Relaxed structures from a DFT study of interstitial Ni at the threading screw (c-type) dislocation in GaN (P63mc)

They can include metastable forms and reference structures, such as a clean host or a free molecule. Learned potentials proposed many of the starting structures, and made any amorphous part.

The defect in the dipole's cell (Ga336N336Ni, charge +1, net moment 1 μB), relaxed in r2SCAN:
673
Lattice="17.5781 -19.2567 2.5678 20.6375 19.2567 -2.5087 0 0 10.3674" pbc="T T T"
N 16.967 10.525 -1.357
N 15.373 13.288 -1.424
N 20.143 10.544 -1.25
N 23.315 10.562 -1.299
N 24.891 13.335 -1.285
N 18.546 13.3 -1.204
N 21.718 13.323 -1.164
N 20.101 16.086 -0.954
N 23.281 16.097 -0.988
Ga 13.751 8.682 -0.937
Ga 26.52 8.74 -0.864
Ga 15.343 11.437 -0.826
Ga 15.347 5.94 -0.672
Ga 24.927 5.989 -0.66
Ga 16.943 8.692 -0.699
Ga 23.331 8.728 -0.66
Ga 24.921 11.484 -0.722
Ga 20.138 8.709 -0.604
Ga 18.537 11.446 -0.632
Ga 21.73 11.469 -0.599
Ga 16.93 14.186 -0.593
Ga 18.545 5.957 -0.519
Ga 21.738 5.974 -0.513
Ga 20.122 14.21 -0.469
Ga 23.315 14.226 -0.507
Ga 23.332 3.241 -0.352
Ga 16.956 3.209 -0.337
Ga 20.148 3.222 -0.288
Ga 18.498 16.956 -0.254
N 4.24 3.239 -0.243
Ga 21.693 16.966 -0.223
Ga 12.194 0.463 0.017
Ga 15.384 0.468 -0.014
Ga 18.567 0.47 -0.006
Ga 21.731 0.481 -0.003
N 7.489 3.226 0.058
N 32.804 3.319 0.134
N 9.257 0.39 0.234
Ga 2.625 2.288 0.243
Ga 23.368 -2.272 0.354
Ga 5.822 2.285 0.357
Ga 34.425 2.288 0.45
Ga 13.823 -2.276 0.484
N 9.051 5.942 0.493
Ga 26.53 -2.268 0.559
N 31.232 6.008 0.566
N 10.62 8.694 0.677
Ga 24.965 -5.041 0.754
N 8.941 -3.135 0.784
N 10.737 3.207 0.8
N 29.571 3.291 0.786
N 29.652 8.757 0.778
N 7.426 -5.914 0.932
Ga 12.242 -5.009 0.92
Ga 10.63 -2.234 0.943
Ga 30.921 0.331 0.93
Ga 9.047 2.382 0.869
Ga 7.392 5.026 0.87
Ga 32.914 5.127 0.939
N 12.222 5.935 0.958
N 28.033 6.014 0.971
N 13.793 8.688 1.018
Ga 28.122 -5.061 1.146
N 31.319 -3.184 1.087
Ga 8.985 7.769 1.137
N 26.473 8.755 1.09
N 15.386 11.44 1.127
Ga 10.649 -7.751 1.167
Ga 31.321 2.669 1.199
N 24.892 11.508 1.232
N 5.805 -3.157 1.321
N 15.375 5.913 1.284
N 24.902 5.963 1.295
N 16.965 8.682 1.255
N 20.14 8.701 1.349
N 23.313 8.724 1.293
N 18.552 11.457 1.32
Ga 29.734 -7.818 1.415
Ga 9.059 -4.971 1.375
N 13.802 3.132 1.427
N 26.499 3.189 1.36
Ga 10.583 5.017 1.381
Ga 29.673 5.135 1.411
N 18.555 5.928 1.436
N 21.733 5.946 1.441
N 21.723 11.48 1.354
N 16.972 14.22 1.357
N 23.302 14.258 1.447
Ga 7.474 -7.755 1.518
N 34.502 -3.192 1.494
Ga 29.623 -2.348 1.472
Ga 12.164 7.776 1.519
N 20.133 14.236 1.484
Ga 31.314 -5.064 1.631
N 28.093 0.383 1.587
N 16.976 3.161 1.619
N 23.336 3.186 1.606
Ga 28.1 7.85 1.586
Ga 13.757 10.525 1.621
N 7.155 -0.366 1.666
N 20.159 3.177 1.668
Ga 26.515 10.589 1.734
N 18.546 16.996 1.697
N 21.706 17.004 1.73
Ga 5.87 -5.022 1.793
N 4.152 -0.387 1.811
N 29.336 -0.359 1.831
N 32.819 -0.434 1.762
Ga 26.523 5.074 1.848
Ga 15.348 7.773 1.822
Ga 15.361 13.255 1.809
Ga 7.39 -2.246 1.894
N 1.003 -0.406 1.862
N 36.028 -0.399 1.927
N 15.415 0.394 1.941
N 24.947 0.423 1.923
Ga 28.131 2.328 1.872
Ga 13.753 5.021 1.855
Ga 24.927 7.822 1.864
Ga 16.949 10.52 1.873
Ga 23.331 10.564 1.931
Ga 24.923 13.329 1.943
N 12.249 0.288 1.972
N 18.59 0.418 1.95
N 21.769 0.425 1.954
Ga 12.23 2.218 2.046
Ga 18.545 7.785 1.986
Ga 21.739 7.803 2
Ga 20.14 10.541 1.979
Ga 18.543 13.278 2.022
Ga 32.874 -2.315 2.116
Ga 16.952 5.037 2.085
Ga 23.337 5.063 2.086
Ga 21.73 13.302 2.065
Ga 4.24 -2.276 2.192
N 20.21 -2.325 2.248
N 2.611 2.352 2.199
Ga 20.147 5.049 2.155
Ga 23.316 16.061 2.238
N 18.597 -16.022 2.271
N 17.019 -2.333 2.273
N 23.41 -2.326 2.313
Ga 8.8 0.346 2.311
Ga 15.383 2.287 2.308
Ga 24.937 2.322 2.271
N 5.799 2.38 2.306
Ga 20.124 16.038 2.273
N 15.375 -16.027 2.36
N 13.837 -2.356 2.435
Ga 18.566 2.299 2.386
Ga 21.753 2.309 2.383
N 34.418 2.377 2.415
N 17.002 -13.283 2.534
N 20.209 -13.285 2.521
N 18.617 -5.066 2.481
N 21.813 -5.066 2.518
N 26.636 -2.338 2.539
N 18.611 -10.544 2.619
N 17.018 -7.8 2.64
N 20.215 -7.806 2.614
N 15.422 -5.071 2.59
Ga 2.589 0.462 2.597
Ga 5.709 0.475 2.589
N 23.422 -13.294 2.691
N 13.82 -13.237 2.711
N 15.417 -10.526 2.712
N 21.815 -10.55 2.683
N 23.414 -7.808 2.741
N 25.01 -5.059 2.709
Ga 13.845 -0.455 2.75
Ga 17.005 -0.451 2.693
Ga 20.179 -0.446 2.689
Ga 23.353 -0.437 2.702
Ga 26.521 -0.435 2.681
Ga 34.425 0.452 2.688
Ga 37.636 0.454 2.68
Ga 17.006 -16.973 2.828
N 13.817 -7.799 2.816
N 8.963 2.272 2.826
N 7.42 5.056 2.823
N 25.016 -10.559 2.905
N 12.232 -5.079 2.872
N 10.676 -2.416 2.902
Ni 31.761 0.993 2.884
N 32.876 5.169 2.896
N 12.206 -10.511 2.954
N 26.605 -7.804 3.012
Ga 18.616 -3.198 2.971
Ga 21.799 -3.195 2.994
Ga 4.198 3.21 2.983
Ga 18.608 -14.219 3.08
N 10.609 -7.753 3.123
N 28.208 -5.042 3.106
Ga 15.444 -3.201 3.068
Ga 24.993 -3.179 3.146
Ga 10.714 -0.529 3.106
N 31.19 2.728 3.112
N 9.03 7.757 3.094
Ga 15.425 -14.214 3.175
Ga 21.791 -14.223 3.153
Ga 20.202 -11.466 3.248
Ga 20.208 -5.952 3.175
Ga 17.031 -5.949 3.208
Ga 17.021 -11.461 3.262
Ga 18.616 -8.707 3.263
Ga 21.796 -8.711 3.317
Ga 23.388 -5.952 3.29
N 9.006 -4.979 3.336
Ga 7.374 3.176 3.271
N 10.628 4.965 3.342
Ga 23.383 -11.474 3.398
Ga 13.847 -11.419 3.433
Ga 15.439 -8.695 3.362
N 29.785 -7.804 3.372
Ga 13.855 -5.956 3.397
Ga 12.301 -3.228 3.37
Ga 32.966 3.343 3.447
N 29.608 5.144 3.363
Ga 24.974 -8.72 3.521
N 7.428 -7.738 3.475
N 29.929 -2.365 3.453
N 12.206 7.741 3.476
N 28.058 7.844 3.541
Ga 12.242 -8.674 3.601
Ga 26.56 -5.956 3.571
N 31.406 -5.066 3.585
N 13.795 10.511 3.576
Ga 10.653 -11.416 3.741
Ga 10.654 -5.913 3.743
Ga 28.196 -3.205 3.666
Ga 8.979 5.915 3.718
N 26.482 10.587 3.689
Ga 28.151 -8.726 3.845
N 5.838 -4.971 3.751
Ga 29.979 -0.469 3.769
N 28.014 2.282 3.821
N 13.8 4.979 3.812
N 26.477 5.049 3.806
Ga 31.293 6.007 3.786
N 15.382 7.752 3.777
N 24.9 7.806 3.819
N 16.971 10.52 3.825
N 15.385 13.278 3.76
Ga 9.061 -8.665 3.931
N 7.423 -2.165 3.852
N 18.56 7.77 3.938
Ga 10.573 8.682 3.904
N 20.146 10.54 3.932
N 23.315 10.563 3.885
N 24.891 13.339 3.898
Ga 29.751 -5.976 3.993
Ga 9.076 -3.152 3.988
N 12.243 2.176 3.99
Ga 10.563 3.132 3.993
Ga 29.606 3.35 4.045
N 16.974 5.006 4.039
N 23.317 5.033 4.04
N 21.733 7.787 3.953
Ga 29.699 8.758 4.006
N 18.558 13.291 3.974
N 21.723 13.32 4.02
N 4.247 -2.229 4.147
N 32.987 -2.241 4.067
N 20.149 5.021 4.108
Ga 7.473 -5.913 4.16
N 24.899 2.277 4.225
Ga 12.155 5.92 4.185
Ga 28.088 6.038 4.221
Ga 13.752 8.681 4.247
N 20.117 16.077 4.23
N 23.287 16.097 4.195
Ga 31.387 -3.285 4.343
N 15.389 2.246 4.261
N 18.569 2.263 4.34
N 21.744 2.271 4.337
Ga 26.509 8.759 4.323
Ga 15.349 11.43 4.358
Ga 5.89 -3.167 4.546
N 2.636 0.502 4.549
N 5.841 0.536 4.521
Ga 15.348 5.939 4.511
Ga 24.921 5.992 4.525
Ga 16.945 8.689 4.485
Ga 23.328 8.729 4.524
Ga 18.542 11.44 4.549
Ga 24.918 11.49 4.462
N 16.985 -0.487 4.647
N 20.175 -0.482 4.643
N 26.5 -0.473 4.648
N 37.668 0.496 4.632
Ga 26.507 3.26 4.592
Ga 20.14 8.707 4.58
Ga 21.731 11.467 4.585
Ga 16.947 14.175 4.579
Ga 34.526 -3.236 4.71
N 13.778 -0.503 4.706
N 23.35 -0.482 4.656
N 34.503 0.497 4.653
N 31.372 0.58 4.722
Ga 13.746 3.194 4.65
Ga 18.546 5.955 4.665
Ga 21.738 5.972 4.671
Ga 20.128 14.204 4.714
Ga 23.317 14.226 4.676
N 16.996 -16.913 4.784
Ga 28.073 0.564 4.85
Ga 16.959 3.208 4.846
Ga 23.334 3.237 4.836
N 18.604 -3.221 4.925
Ga 7.5 -0.4 4.905
N 4.243 3.237 4.94
Ga 20.152 3.22 4.897
Ga 18.521 16.943 4.932
N 18.602 -14.173 5.034
N 15.395 -3.222 5.024
N 21.811 -3.224 4.951
Ga 4.251 -0.447 5.044
Ga 21.702 16.964 4.959
N 15.406 -14.167 5.131
N 21.797 -14.169 5.106
N 20.213 -5.962 5.128
N 25.024 -3.223 5.108
Ga 1.052 -0.462 5.088
Ga 32.911 -0.494 5.069
Ga 36.088 -0.479 5.143
N 10.46 -0.4 5.087
Ga 24.925 0.504 5.133
N 17.008 -11.433 5.215
N 20.207 -11.438 5.2
N 18.611 -8.698 5.216
N 17.009 -5.955 5.162
N 23.418 -5.97 5.246
Ga 12.197 0.464 5.2
Ga 15.388 0.468 5.169
Ga 18.577 0.47 5.178
Ga 21.758 0.479 5.18
N 7.49 3.223 5.242
N 15.411 -8.68 5.315
N 21.813 -8.708 5.27
N 12.166 -3.193 5.333
N 23.408 -11.456 5.351
N 13.817 -11.396 5.386
N 13.797 -5.945 5.353
N 9.258 0.39 5.418
Ga 2.631 2.287 5.427
N 32.887 3.283 5.374
Ga 18.6 -16.049 5.498
N 25.012 -8.73 5.475
N 26.615 -5.978 5.526
Ga 17.011 -2.278 5.503
Ga 20.199 -2.278 5.475
Ga 23.386 -2.272 5.538
Ga 5.823 2.284 5.541
Ga 15.425 -16.05 5.575
N 12.201 -8.672 5.556
N 28.256 -3.207 5.609
N 10.611 -11.416 5.696
N 10.589 -5.915 5.702
Ga 18.615 -5.028 5.711
Ga 21.798 -5.032 5.746
Ga 13.826 -2.274 5.667
Ga 34.498 2.269 5.651
N 9.05 5.936 5.676
N 31.247 5.99 5.744
Ga 17.022 -13.291 5.763
Ga 20.195 -13.295 5.751
Ga 18.613 -10.537 5.849
N 28.198 -8.742 5.801
Ga 20.207 -7.786 5.844
Ga 15.429 -5.025 5.821
Ga 26.574 -2.276 5.753
Ga 23.375 -13.308 5.917
Ga 15.442 -10.513 5.946
Ga 21.793 -10.547 5.912
N 9.018 -8.67 5.887
Ga 17.027 -7.774 5.872
N 29.799 -5.977 5.948
Ga 24.977 -5.035 5.936
Ga 31.294 2.329 5.933
N 10.617 8.68 5.859
Ga 13.87 -13.235 5.95
Ga 13.839 -7.767 6.047
Ga 23.389 -7.796 5.969
N 8.943 -3.132 5.967
N 10.738 3.204 5.983
N 29.602 3.253 5.972
N 29.659 8.749 5.962
Ga 24.976 -10.568 6.132
N 7.426 -5.908 6.116
Ga 12.244 -5.006 6.104
Ga 10.632 -2.232 6.126
Ga 9.048 2.381 6.052
Ga 7.39 5.023 6.053
Ga 32.905 5.083 6.147
N 12.223 5.93 6.141
Ga 12.248 -10.505 6.184
Ga 26.563 -7.809 6.237
N 28.072 5.986 6.176
N 13.794 8.676 6.202
Ga 28.146 -5.053 6.322
N 31.403 -3.203 6.271
Ga 8.982 7.761 6.32
N 26.485 8.744 6.277
N 15.391 11.413 6.311
Ga 10.651 -7.744 6.351
N 16.969 8.67 6.439
N 24.897 11.503 6.417
N 5.808 -3.155 6.505
N 26.528 3.16 6.547
N 15.376 5.907 6.468
N 24.915 5.951 6.479
N 20.147 8.691 6.533
N 23.319 8.718 6.478
N 18.564 11.433 6.502
N 21.728 11.475 6.538
N 16.998 14.154 6.531
Ga 29.741 -7.816 6.599
Ga 9.06 -4.967 6.559
Ga 29.73 -2.303 6.615
N 13.803 3.129 6.611
Ga 10.582 5.013 6.564
Ga 29.721 5.072 6.606
N 18.559 5.923 6.62
N 21.741 5.939 6.625
N 23.305 14.256 6.631
Ga 7.473 -7.748 6.702
N 34.547 -3.207 6.66
Ga 12.164 7.769 6.703
N 20.139 14.228 6.669
Ga 31.332 -5.069 6.828
N 28.304 0.353 6.788
N 16.979 3.159 6.803
N 23.35 3.176 6.792
Ga 28.114 7.832 6.773
Ga 13.757 10.51 6.804
N 7.157 -0.364 6.85
N 20.164 3.173 6.852
Ga 26.52 10.582 6.919
N 18.543 16.981 6.889
N 21.708 17.003 6.914
Ga 5.871 -5.019 6.977
N 1.018 -0.409 7.044
N 4.157 -0.387 6.995
N 32.917 -0.432 7.033
Ga 13.754 5.018 7.039
Ga 26.539 5.056 7.028
Ga 15.35 7.767 7.006
Ga 24.934 7.813 7.048
Ga 15.369 13.225 6.989
Ga 7.392 -2.245 7.077
N 29.57 -0.353 7.116
N 36.074 -0.42 7.104
N 15.417 0.393 7.125
N 18.595 0.416 7.133
N 21.782 0.421 7.135
N 24.983 0.402 7.092
Ga 28.177 2.304 7.069
Ga 16.954 10.507 7.057
Ga 23.336 10.56 7.115
Ga 24.926 13.326 7.127
N 12.25 0.287 7.155
Ga 12.23 2.216 7.23
Ga 18.549 7.779 7.17
Ga 21.745 7.796 7.184
Ga 20.149 10.528 7.164
Ga 18.562 13.245 7.209
Ga 21.736 13.298 7.249
Ga 32.933 -2.358 7.275
Ga 16.954 5.034 7.269
Ga 20.151 5.045 7.339
Ga 23.346 5.055 7.271
Ga 4.244 -2.275 7.376
N 20.21 -2.327 7.431
N 2.613 2.352 7.383
Ga 23.318 16.06 7.423
N 15.407 -16.017 7.534
N 18.608 -16.02 7.453
N 17.019 -2.334 7.457
N 23.408 -2.333 7.496
Ga 8.802 0.346 7.495
Ga 15.384 2.285 7.491
Ga 24.954 2.305 7.455
N 5.8 2.381 7.49
Ga 20.131 16.034 7.458
N 13.838 -2.357 7.618
Ga 18.569 2.297 7.57
Ga 21.759 2.305 7.567
N 34.448 2.338 7.611
N 17.005 -13.28 7.717
N 20.21 -13.285 7.705
N 18.616 -5.067 7.664
N 21.809 -5.069 7.7
N 26.63 -2.389 7.722
N 18.61 -10.544 7.802
N 17.016 -7.801 7.824
N 20.213 -7.807 7.797
N 15.421 -5.072 7.774
Ga 31.364 0.425 7.792
Ga 2.597 0.462 7.781
Ga 5.712 0.476 7.773
N 13.814 -13.252 7.904
N 23.42 -13.3 7.873
N 21.813 -10.553 7.866
N 15.415 -10.53 7.899
N 23.408 -7.816 7.923
N 24.998 -5.077 7.89
Ga 13.846 -0.456 7.934
Ga 17.007 -0.451 7.876
Ga 26.532 -0.482 7.875
Ga 20.183 -0.447 7.871
Ga 23.364 -0.444 7.886
Ga 34.502 0.434 7.866
Ga 37.657 0.451 7.861
Ga 17.023 -16.973 8.012
N 13.816 -7.8 8
N 8.963 2.272 8.01
N 31.252 2.311 7.978
N 7.419 5.055 8.006
N 25.01 -10.573 8.086
N 12.207 -10.515 8.139
N 12.232 -5.08 8.056
N 10.677 -2.416 8.086
N 32.85 5.078 8.093
N 26.587 -7.844 8.191
Ga 18.615 -3.198 8.154
Ga 21.794 -3.198 8.178
Ga 4.199 3.211 8.167
Ga 18.61 -14.219 8.264
Ga 21.79 -14.225 8.337
N 10.61 -7.755 8.308
N 28.166 -5.159 8.273
Ga 15.444 -3.202 8.252
Ga 24.973 -3.198 8.334
Ga 10.715 -0.53 8.291
N 9.028 7.755 8.278
Ga 15.43 -14.213 8.359
Ga 17.021 -11.46 8.446
Ga 20.201 -11.467 8.431
Ga 18.614 -8.708 8.448
Ga 17.029 -5.95 8.392
Ga 20.204 -5.953 8.359
Ga 15.437 -8.698 8.547
Ga 21.791 -8.716 8.5
Ga 23.377 -5.961 8.473
N 9.007 -4.98 8.52
N 29.837 -2.654 8.532
Ga 7.374 3.176 8.455
Ga 32.864 3.193 8.515
N 10.627 4.965 8.526
Ga 23.378 -11.481 8.582
Ga 13.843 -11.432 8.619
N 29.782 -7.836 8.554
Ga 13.855 -5.958 8.581
Ga 12.301 -3.229 8.554
N 29.659 5.016 8.562
Ga 24.961 -8.741 8.705
N 7.432 -7.742 8.659
N 12.205 7.74 8.661
N 28.075 7.804 8.726
Ga 12.242 -8.679 8.785
Ga 26.524 -6.01 8.757
N 31.407 -5.132 8.776
Ga 28.116 -3.35 8.818
N 13.79 10.512 8.761
Ga 10.657 -11.434 8.922
Ga 10.654 -5.916 8.927
N 5.84 -4.972 8.934
Ga 8.978 5.915 8.902
N 26.487 10.573 8.873
Ga 28.144 -8.742 9.027
N 7.423 -2.165 9.036
N 28.015 2.256 9.023
N 13.799 4.979 8.996
N 26.478 5.037 8.981
Ga 31.298 5.969 8.974
N 15.381 7.754 8.962
N 24.903 7.802 9.001
Ga 9.064 -8.672 9.115
Ga 29.55 -0.883 9.061
N 18.558 7.773 9.123
N 21.733 7.789 9.137
Ga 10.571 8.68 9.088
Ga 29.74 -6.012 9.175
Ga 9.076 -3.153 9.172
N 33.037 -2.449 9.208
N 12.242 2.175 9.174
Ga 10.562 3.131 9.176
Ga 29.714 3.179 9.188
N 16.973 5.007 9.223
N 23.318 5.035 9.223
Ga 29.703 8.741 9.189
Ga 7.475 -5.915 9.344
N 4.247 -2.228 9.332
N 20.148 5.023 9.291
N 15.387 2.245 9.445
N 24.893 2.275 9.407
Ga 12.155 5.92 9.369
Ga 28.113 5.981 9.386
Ga 31.355 -3.341 9.51
N 18.566 2.263 9.523
N 21.738 2.273 9.521
N 31.301 -0.228 9.591
Ga 5.891 -3.168 9.73
N 2.634 0.503 9.734
N 5.839 0.537 9.705
N 16.978 -0.489 9.83
N 20.157 -0.484 9.825
N 23.304 -0.486 9.837
N 26.357 -0.514 9.821
N 34.485 0.476 9.823
N 37.662 0.492 9.818
Ga 13.744 3.195 9.834
Ga 26.516 3.255 9.768
Ga 34.57 -3.333 9.904
N 13.775 -0.504 9.889
N 17 -16.916 9.97
Ga 27.96 0.499 9.992
N 18.598 -3.225 10.109
N 21.797 -3.229 10.134
Ga 33.05 -0.729 10.123
Ga 7.499 -0.4 10.089
N 18.6 -14.174 10.218
N 15.392 -3.225 10.208
Ga 4.25 -0.447 10.229
N 15.404 -14.18 10.315
N 21.796 -14.169 10.29
N 17.005 -5.96 10.346
N 20.208 -5.966 10.312
N 24.993 -3.24 10.293
Ga 1.05 -0.462 10.274
Ga 36.089 -0.481 10.337
N 10.459 -0.401 10.272
Ga 24.862 0.508 10.329
N 17.004 -11.438 10.4
N 20.204 -11.44 10.384
N 18.607 -8.701 10.4
N 23.408 -5.977 10.429
N 23.405 -11.458 10.536
N 15.405 -8.692 10.5
N 21.809 -8.711 10.454
N 13.795 -5.95 10.537
N 12.164 -3.196 10.518
N 13.805 -11.429 10.572
Ga 18.6 -16.049 10.682
N 12.199 -8.685 10.741
N 25.005 -8.736 10.661
N 26.595 -5.994 10.716
Ga 17.006 -2.28 10.687
Ga 20.19 -2.279 10.659
Ga 15.421 -16.058 10.769
N 28.188 -3.243 10.781
Ga 17.016 -13.296 10.946
Ga 20.194 -13.296 10.935
N 10.61 -11.449 10.879
N 10.588 -5.92 10.886
Ga 18.61 -5.031 10.895
Ga 21.792 -5.035 10.931
Ga 18.609 -10.54 11.033
N 28.192 -8.747 10.985
Ga 20.203 -7.788 11.028
Ga 15.427 -5.028 11.005
Ga 13.845 -13.282 11.125
Ga 23.374 -13.309 11.101
Ga 15.431 -10.529 11.127
Ga 21.791 -10.548 11.096
N 9.019 -8.684 11.07
Ga 17.022 -7.78 11.055
N 29.776 -5.982 11.134
Ga 13.835 -7.774 11.231
Ga 23.384 -7.8 11.154
Ga 24.974 -10.571 11.317
Ga 12.243 -10.522 11.365
Ga 26.556 -7.816 11.425
